Relaxed surfaces of LaNb3O9 (P212121)

Miller indices refer to the conventional cell with roughly a = 6.6 Å, b = 7.7 Å, c = 12.5 Å. A slab's termination, or an adsorbate's site, needn't be the most stable one. Unless it was free, the lattice is the bulk crystal's, which may come from another functional.

A (001) slab (8 La, 24 Nb and 72 O atoms), relaxed in r2SCAN with the first 42 atoms held:
104
Lattice="7.6917 0 0 0 13.2046 0 0 0 28.1348" pbc="T T F"
O 1.956 0.457 11.812
O 1.956 7.06 11.812
Nb 0.165 0.015 12.099
Nb 0.165 6.617 12.099
Nb 4.011 6.588 12.132
Nb 4.011 13.19 12.132
La 5.795 3.613 12.391
O 5.802 6.145 12.419
La 5.795 10.215 12.391
O 5.802 12.747 12.419
O 4.078 1.868 12.647
O 7.476 1.856 12.646
O 4.078 8.47 12.647
O 7.476 8.459 12.646
O 0.297 6.418 14.068
O 3.562 6.429 14.067
O 0.297 13.02 14.068
O 3.562 13.031 14.067
O 3.987 3.905 14.183
O 7.557 3.903 14.184
O 3.987 10.508 14.183
O 7.557 10.505 14.184
O 1.926 2.058 14.364
O 1.926 8.66 14.364
O 5.771 1.956 14.674
O 5.771 8.558 14.674
Nb 0.013 1.831 14.828
Nb 3.818 1.832 14.827
Nb 0.013 8.433 14.828
Nb 3.818 8.434 14.827
Nb 0.027 5.133 15.652
Nb 3.833 5.132 15.651
Nb 0.027 11.736 15.652
Nb 3.833 11.734 15.651
O 5.766 5.257 15.804
O 5.766 11.859 15.804
O 1.92 5.359 16.115
O 1.92 11.962 16.115
O 3.98 0.601 16.294
O 7.55 0.604 16.295
O 3.98 7.204 16.294
O 7.55 7.206 16.295
O 3.908 9.702 7.75
O 7.649 3.092 7.752
O 3.794 5.942 7.915
O 0.057 12.536 7.905
O 5.871 1.203 8.027
O 5.679 7.796 8.031
O 7.69 5.848 8.067
O 3.877 12.461 8.067
O 2.006 1.19 8.251
O 1.852 7.801 8.256
Nb 4.125 1.127 8.538
O 3.901 3.072 8.506
Nb 7.425 7.716 8.545
O 7.642 9.661 8.525
Nb 0.21 1.292 8.582
Nb 3.648 7.905 8.58
Nb 7.683 4.303 9.153
Nb 3.87 10.914 9.151
Nb 3.839 4.771 9.312
Nb 0.019 11.373 9.308
O 1.953 4.567 9.606
O 1.911 11.172 9.583
O 5.858 4.382 9.82
O 5.699 10.987 9.83
O 0.374 2.509 10.117
O 3.5 9.123 10.114
O 7.397 0.133 10.192
O 4.149 6.755 10.197
O 4.266 0.843 10.339
O 7.291 7.414 10.342
O 3.703 4.65 11.533
O 0.211 4.796 11.526
O 0.2 11.26 11.539
O 3.645 11.416 11.52
La 1.912 3.053 11.936
La 1.99 9.655 11.938
O 0.348 3.121 16.417
O 3.635 3.146 16.384
O 0.211 9.747 16.383
O 3.496 9.726 16.417
O 4.012 5.212 17.823
O 7.523 11.814 17.819
O 7.459 5.196 17.866
O 4.079 11.799 17.871
La 5.748 0.387 17.976
La 5.786 6.988 17.976
Nb 0.115 3.209 18.288
La 1.867 6.407 18.316
Nb 3.729 9.812 18.288
La 1.979 13.01 18.315
O 5.883 2.938 18.367
O 5.653 9.538 18.363
Nb 3.89 3.37 18.767
Nb 7.644 9.971 18.764
O 3.634 1.443 18.923
O 0.319 1.457 18.882
O 1.813 3.885 18.902
O 0.211 8.045 18.924
O 3.526 8.06 18.883
O 2.03 10.487 18.9
O 4.241 3.997 20.333
O 7.292 10.602 20.328

A (010) slab (8 La, 24 Nb and 72 O atoms), relaxed in r2SCAN:
104
Lattice="6.6023 0 0 0 12.4935 0 0 0 31.0895" pbc="T T F"
O 5.457 0.833 7.737
O 2.776 2.695 7.854
La 0.443 2.769 7.935
O 1.064 5.186 7.869
O 3.643 11.683 8.852
O 1.467 10.192 9.244
O 3.554 5.095 9.26
O 6.564 7.444 9.262
Nb 5.09 0.434 9.44
O 0.722 0.742 9.397
O 5.277 2.641 9.523
Nb 3.348 3.155 9.514
Nb 1.314 5.82 9.53
O 2.613 7.262 9.809
Nb 2.077 12.006 9.82
Nb 4.677 6.689 9.895
O 4.616 8.735 9.871
O 1.462 3.592 9.984
Nb 6.468 9.414 9.97
O 3.268 1.207 10.108
O 6.006 5.252 10.071
O 5.774 11.148 10.112
O 5.46 0.876 11.646
O 2.247 11.506 11.61
La 6.311 3.423 11.694
O 3.79 3.491 11.65
O 1.437 5.697 11.693
O 4.562 6.791 11.687
O 0.465 9.043 11.651
La 2.974 8.982 11.667
O 3.132 1.191 13.247
O 6.538 11.331 13.279
Nb 5.223 0.452 13.425
Nb 3.333 3.141 13.405
O 1.458 3.656 13.405
O 4.788 8.836 13.358
O 6.022 5.237 13.47
Nb 1.511 5.85 13.519
O 2.765 7.334 13.501
O 3.994 11.481 13.745
Nb 1.909 12.08 13.675
O 0.634 1.061 13.771
O 5.184 2.582 13.83
Nb 4.789 6.686 13.765
Nb 0.014 9.412 13.802
O 1.918 9.888 13.796
O 3.496 5.086 13.9
O 0.247 7.455 13.896
La 0.338 2.799 15.537
O 2.874 2.79 15.523
O 1.288 5.365 15.534
O 2.014 11.925 15.501
O 5.315 0.568 15.588
O 4.589 7.129 15.556
La 3.639 9.694 15.552
O 6.176 9.704 15.566
O 3.548 5.039 17.194
O 0.195 7.408 17.189
O 0.692 1.013 17.344
O 5.219 2.606 17.293
Nb 3.315 3.081 17.287
Nb 1.488 5.808 17.324
O 1.883 9.911 17.26
O 3.936 11.432 17.319
Nb 5.211 0.413 17.414
O 6.066 5.159 17.589
Nb 4.812 6.644 17.571
O 2.721 7.257 17.619
O 1.487 3.658 17.732
O 4.76 8.837 17.684
Nb 0.032 9.353 17.684
Nb 1.922 12.042 17.665
O 3.237 1.163 17.81
O 6.433 11.303 17.843
O 3.766 3.45 19.439
La 6.275 3.511 19.423
O 1.261 5.702 19.402
O 4.738 6.797 19.396
O 0.489 9.003 19.439
La 3.01 9.071 19.395
O 2.158 11.617 19.444
O 5.548 0.987 19.48
O 2.473 1.345 20.978
O 2.705 7.241 21.019
O 6.57 11.287 20.982
Nb 3.167 3.08 21.12
O 4.764 8.902 21.106
O 1.315 3.759 21.218
Nb 1.376 5.804 21.194
Nb 5.378 0.488 21.269
O 5.914 5.232 21.28
Nb 4.615 6.673 21.56
Nb 0.047 9.338 21.576
O 1.976 9.853 21.566
Nb 1.789 12.06 21.649
O 4.023 11.751 21.693
O 4.769 2.302 21.846
O 3.263 5.049 21.828
O 0.253 7.398 21.83
O 0.342 0.811 22.237
O 4.365 7.308 23.221
La 3.744 9.725 23.154
O 6.078 9.798 23.236
O 2.156 11.66 23.352

A (101) slab (8 La, 24 Nb and 72 O atoms), relaxed in r2SCAN with the first 41 atoms held:
104
Lattice="7.6917 0 0 0 14.1308 0 0 0 27.2992" pbc="T T F"
La 5.743 5.102 11.738
O 0.141 10.155 11.71
O 3.711 10.155 11.707
La 5.795 12.654 11.995
O 5.766 2.309 12.136
O 5.766 7.768 12.093
O 1.92 8.09 12.148
Nb 3.873 8.283 12.11
Nb 7.678 8.284 12.109
Nb 0.027 2.116 12.174
Nb 3.833 2.115 12.175
O 1.92 2.632 12.191
La 1.949 11.876 12.289
La 1.897 5.298 12.546
O 3.987 0.244 12.574
O 7.557 0.244 12.577
O 4.061 4.055 13.171
O 7.46 4.06 13.161
O 0.135 6.748 13.64
O 3.705 6.745 13.642
O 4.078 12.065 13.657
O 7.476 12.059 13.667
O 4.143 9.083 13.985
O 7.408 9.079 13.996
O 3.548 1.845 14.311
O 0.284 1.851 14.302
O 1.926 13.672 14.291
O 1.956 10.668 14.514
O 5.771 13.898 14.527
Nb 0.013 13.976 14.709
Nb 3.818 13.976 14.707
O 1.89 4.139 14.798
Nb 0.165 10.715 15.04
Nb 7.526 3.636 15.066
Nb 3.68 3.679 15.055
Nb 4.011 10.73 15.081
O 5.736 3.175 15.323
Nb 3.859 7.47 15.412
Nb 7.664 7.47 15.414
O 1.926 7.547 15.594
O 5.802 10.777 15.607
O 4.047 1.131 7.902
O 7.55 1.135 7.896
O 4.041 11.943 8.242
O 7.542 11.945 8.248
O 1.944 2.926 8.608
O 0.126 4.952 8.562
O 3.751 4.959 8.572
O 1.929 7.088 8.619
O 5.787 3.067 8.65
O 5.781 6.773 8.89
Nb 3.779 2.83 8.985
Nb 7.627 2.855 8.982
O 1.952 13.711 8.952
Nb 0.113 13.769 8.995
Nb 3.971 13.755 9.015
Nb 0.049 6.687 9.125
Nb 3.774 6.69 9.122
O 1.935 10.556 9.64
O 5.777 13.743 9.636
Nb 3.847 10.675 9.688
Nb 7.667 10.686 9.693
O 3.993 8.667 9.794
O 7.574 8.67 9.787
O 5.778 10.806 10.097
O 0.187 1.32 10.313
O 3.637 1.308 10.316
O 3.983 3.646 10.735
O 7.531 3.654 10.742
O 0.217 12.43 10.678
O 3.663 12.428 10.672
O 0.153 6.382 11.002
O 3.672 6.386 11.002
O 4.079 5.533 15.798
O 7.439 5.521 15.776
O 5.772 7.689 15.757
O 0.297 12.321 16.148
O 3.575 12.318 16.136
O 4.109 0.584 16.437
O 7.439 0.595 16.438
O 0.228 9.385 16.53
O 3.626 9.371 16.507
O 0.228 3.191 16.959
O 3.614 3.189 16.969
O 1.928 5.076 17.51
La 5.757 2.041 17.662
O 5.788 13.04 17.74
O 5.771 4.727 17.946
Nb 0.057 5.132 17.932
O 0.18 7.078 17.896
Nb 3.834 5.137 17.955
O 3.675 7.072 17.955
La 1.938 8.618 17.967
La 5.827 10.721 18.013
Nb 0.067 13.403 18.023
Nb 3.816 13.374 18.022
O 1.939 13.834 17.961
La 1.917 2.423 18.638
O 0.04 11.685 18.84
O 3.863 11.655 18.821
O 4.097 0.795 19.035
O 7.476 0.825 19.033
O 0.38 4.164 19.437
O 3.466 4.162 19.443
